Relaxed structures: P63/mmc C(0001) on C2/c Nb2O5(001)

12 cells of C(0001) on 2 of Nb2O5(001), with [11-20] along [010]; the film is strained by +0.1% and −0.9% in the plane and +0.3% along its normal. The learned potential PET-MAD placed the film on the substrate, for up to three pairs of terminations. DFT then relaxed up to 6 Å on each side of the interface, with the rest of the substrate held and the rest of the film rigid, and the same atoms of each slab alone.

The interface (C96Nb28O70), relaxed in r2SCAN+rVV10:
194
Lattice="4.868 0 0 0 12.77 0 0 0 46.08" pbc="T T F"
O 4.671 0.32 6.781
O 2.237 6.705 6.781
O 2.279 1.423 7.728
O 4.713 7.808 7.728
O 0.837 4.542 7.935
O 3.271 10.927 7.935
Nb 3.737 0.073 8.177
Nb 1.303 6.458 8.177
Nb 1.222 2.748 8.525
Nb 3.656 9.133 8.525
O 4.513 1.913 9.082
O 2.079 8.298 9.082
O 2.74 5.799 9.486
O 0.306 12.184 9.486
O 2.129 3 10.025
O 4.563 9.386 10.025
O 2.753 0.402 10.435
O 0.319 6.787 10.435
O 4.367 3.965 11.018
Nb 3.683 5.736 11.046
O 1.933 10.35 11.018
Nb 1.25 12.121 11.046
Nb 3.684 2.138 11.113
Nb 1.25 8.523 11.113
O 0.351 1.166 11.742
O 2.785 7.551 11.742
O 2.153 5.054 12.25
O 4.587 11.439 12.25
O 2.71 2.166 12.61
O 0.276 8.551 12.61
O 4.516 6.043 13.12
O 2.082 12.428 13.12
Nb 1.175 1.456 13.777
O 0.486 3.24 13.773
Nb 1.175 5.024 13.769
Nb 3.609 7.841 13.777
O 2.92 9.625 13.773
Nb 3.609 11.409 13.769
O 4.516 0.438 14.425
O 2.082 6.823 14.425
O 2.71 4.315 14.935
O 0.276 10.7 14.935
O 2.158 1.446 15.287
O 4.592 7.831 15.287
O 0.352 5.323 15.798
O 2.786 11.708 15.798
O 4.382 2.52 16.45
Nb 3.693 4.304 16.446
O 1.948 8.905 16.45
Nb 1.259 10.689 16.446
Nb 3.693 0.736 16.454
Nb 1.259 7.121 16.454
O 2.786 6.103 17.102
O 0.352 12.488 17.102
O 2.158 3.595 17.612
O 4.592 9.98 17.612
O 2.71 0.726 17.965
O 0.276 7.111 17.965
O 4.516 4.603 18.475
O 2.082 10.988 18.475
Nb 1.175 0.016 19.131
O 0.486 1.8 19.127
Nb 1.175 3.584 19.123
Nb 3.609 6.401 19.131
O 2.92 8.185 19.127
Nb 3.609 9.969 19.123
O 2.082 5.382 19.779
O 4.516 11.768 19.779
O 2.72 2.859 20.267
O 0.286 9.244 20.268
O 4.593 6.377 20.647
O 2.159 12.762 20.646
O 0.353 3.874 21.148
O 2.787 10.26 21.148
Nb 3.691 2.888 21.779
Nb 1.261 5.683 21.835
Nb 1.258 9.272 21.779
Nb 3.697 12.067 21.835
O 4.383 1.075 21.859
O 1.949 7.46 21.859
O 2.758 4.637 22.443
O 0.326 11.022 22.444
O 2.137 2.045 22.897
O 4.573 8.43 22.899
O 0.307 5.64 23.386
O 2.742 12.026 23.385
O 4.516 3.124 23.787
O 2.086 9.509 23.786
Nb 1.228 2.313 24.398
Nb 3.664 8.699 24.4
Nb 3.744 4.981 24.697
Nb 1.314 11.366 24.696
O 0.882 0.512 24.986
O 3.315 6.898 24.989
O 2.299 3.655 25.159
O 4.74 10.037 25.159
O 4.753 4.675 26.028
O 2.337 11.062 26.019
C 0.773 1.181 28.736
C 3.207 1.179 28.735
C 1.99 1.891 28.737
C 4.423 1.892 28.737
C 1.988 3.31 28.748
C 3.206 4.019 28.749
C 3.208 5.437 28.744
C 1.99 6.146 28.739
C 4.425 6.146 28.744
C 1.99 7.564 28.731
C 4.424 7.564 28.73
C 0.773 8.275 28.734
C 3.207 8.276 28.732
C 4.423 10.404 28.747
C 4.422 11.821 28.744
C 0.771 12.532 28.747
C 3.204 12.531 28.748
C 4.423 3.31 28.753
C 0.772 4.02 28.762
C 0.773 5.437 28.757
C 0.773 9.694 28.75
C 3.205 9.694 28.751
C 1.988 10.404 28.771
C 1.987 11.822 28.768
C 1.971 0.43 32.079
C 4.404 0.434 32.079
C 1.973 1.848 32.077
C 4.407 1.852 32.078
C 0.757 2.559 32.078
C 3.188 2.56 32.077
C 0.755 3.977 32.077
C 3.191 3.978 32.077
C 1.973 4.686 32.077
C 4.407 4.689 32.078
C 1.974 6.104 32.076
C 4.406 6.106 32.076
C 0.756 6.814 32.075
C 3.189 6.817 32.075
C 0.755 8.232 32.076
C 3.188 8.235 32.076
C 1.97 8.945 32.077
C 4.406 8.944 32.076
C 1.976 10.363 32.08
C 4.41 10.362 32.078
C 0.758 11.073 32.08
C 3.193 11.073 32.08
C 0.753 12.492 32.08
C 3.188 12.491 32.079
C 0.738 1.193 35.481
C 3.172 1.193 35.481
C 1.955 1.904 35.481
C 4.389 1.904 35.481
C 1.955 3.321 35.481
C 4.389 3.321 35.481
C 0.738 4.032 35.481
C 3.172 4.032 35.481
C 0.738 5.449 35.481
C 3.172 5.449 35.481
C 1.955 6.161 35.481
C 4.389 6.161 35.481
C 1.955 7.578 35.481
C 4.389 7.578 35.481
C 0.738 8.289 35.481
C 3.172 8.289 35.481
C 0.738 9.706 35.481
C 3.172 9.706 35.481
C 1.955 10.417 35.481
C 4.389 10.417 35.481
C 1.955 11.834 35.481
C 4.389 11.834 35.481
C 0.738 12.546 35.481
C 3.172 12.546 35.481
C 1.941 0.503 38.99
C 4.375 0.503 38.99
C 1.941 1.92 38.99
C 4.375 1.92 38.99
C 0.724 2.631 38.99
C 3.158 2.631 38.99
C 0.724 4.048 38.99
C 3.158 4.048 38.99
C 1.941 4.759 38.99
C 4.375 4.759 38.99
C 1.941 6.177 38.99
C 4.375 6.177 38.99
C 0.724 6.888 38.99
C 3.158 6.888 38.99
C 0.724 8.305 38.99
C 3.158 8.305 38.99
C 1.941 9.016 38.99
C 4.375 9.016 38.99
C 1.941 10.434 38.99
C 4.375 10.434 38.99
C 0.724 11.144 38.99
C 3.158 11.144 38.99
C 0.724 12.562 38.99
C 3.158 12.562 38.99

The strained slab of P63/mmc C(0001) alone (C96), relaxed in r2SCAN+rVV10:
96
Lattice="4.868 0 0 0 12.77 0 0 0 24" pbc="T T F"
C 0.751 1.124 6.755
C 3.186 1.124 6.755
C 1.969 1.835 6.755
C 4.402 1.835 6.755
C 1.968 3.252 6.755
C 4.402 3.252 6.755
C 0.751 3.964 6.755
C 3.185 3.964 6.755
C 0.752 5.381 6.755
C 3.186 5.381 6.755
C 1.969 6.092 6.755
C 4.403 6.092 6.755
C 1.969 7.509 6.755
C 4.403 7.509 6.755
C 0.752 8.22 6.755
C 3.186 8.22 6.755
C 0.751 9.637 6.755
C 3.185 9.637 6.755
C 1.968 10.349 6.755
C 4.402 10.348 6.755
C 1.967 11.766 6.755
C 4.401 11.765 6.755
C 0.75 12.477 6.755
C 3.184 12.477 6.755
C 1.991 0.436 10.263
C 4.425 0.437 10.263
C 1.991 1.853 10.263
C 4.425 1.854 10.263
C 0.774 2.565 10.263
C 3.208 2.565 10.263
C 0.774 3.982 10.263
C 3.208 3.982 10.263
C 1.991 4.693 10.263
C 4.425 4.693 10.263
C 1.991 6.11 10.263
C 4.425 6.11 10.263
C 0.774 6.821 10.263
C 3.208 6.822 10.263
C 0.774 8.238 10.263
C 3.208 8.239 10.263
C 1.991 8.95 10.263
C 4.425 8.95 10.263
C 1.991 10.367 10.263
C 4.425 10.367 10.263
C 0.774 11.078 10.263
C 3.208 11.078 10.263
C 0.774 12.495 10.263
C 3.208 12.495 10.263
C 0.794 1.136 13.736
C 3.228 1.136 13.736
C 2.011 1.848 13.736
C 4.445 1.848 13.736
C 2.011 3.265 13.736
C 4.445 3.265 13.736
C 0.794 3.976 13.736
C 3.228 3.976 13.736
C 0.794 5.393 13.736
C 3.228 5.393 13.736
C 2.011 6.104 13.736
C 4.445 6.104 13.736
C 2.011 7.521 13.736
C 4.445 7.521 13.736
C 0.794 8.233 13.736
C 3.228 8.233 13.736
C 0.794 9.65 13.736
C 3.228 9.65 13.736
C 2.011 10.361 13.736
C 4.445 10.361 13.736
C 2.011 11.778 13.736
C 4.445 11.778 13.736
C 0.794 12.489 13.736
C 3.228 12.489 13.736
C 1.998 0.446 17.245
C 4.432 0.446 17.245
C 1.998 1.864 17.245
C 4.432 1.864 17.245
C 0.781 2.575 17.245
C 3.215 2.575 17.245
C 0.781 3.992 17.245
C 3.215 3.992 17.245
C 1.998 4.703 17.245
C 4.432 4.703 17.245
C 1.998 6.12 17.245
C 4.432 6.12 17.245
C 0.781 6.831 17.245
C 3.215 6.831 17.245
C 0.781 8.249 17.245
C 3.215 8.249 17.245
C 1.998 8.96 17.245
C 4.432 8.96 17.245
C 1.998 10.377 17.245
C 4.432 10.377 17.245
C 0.781 11.088 17.245
C 3.215 11.088 17.245
C 0.781 12.505 17.245
C 3.215 12.505 17.245
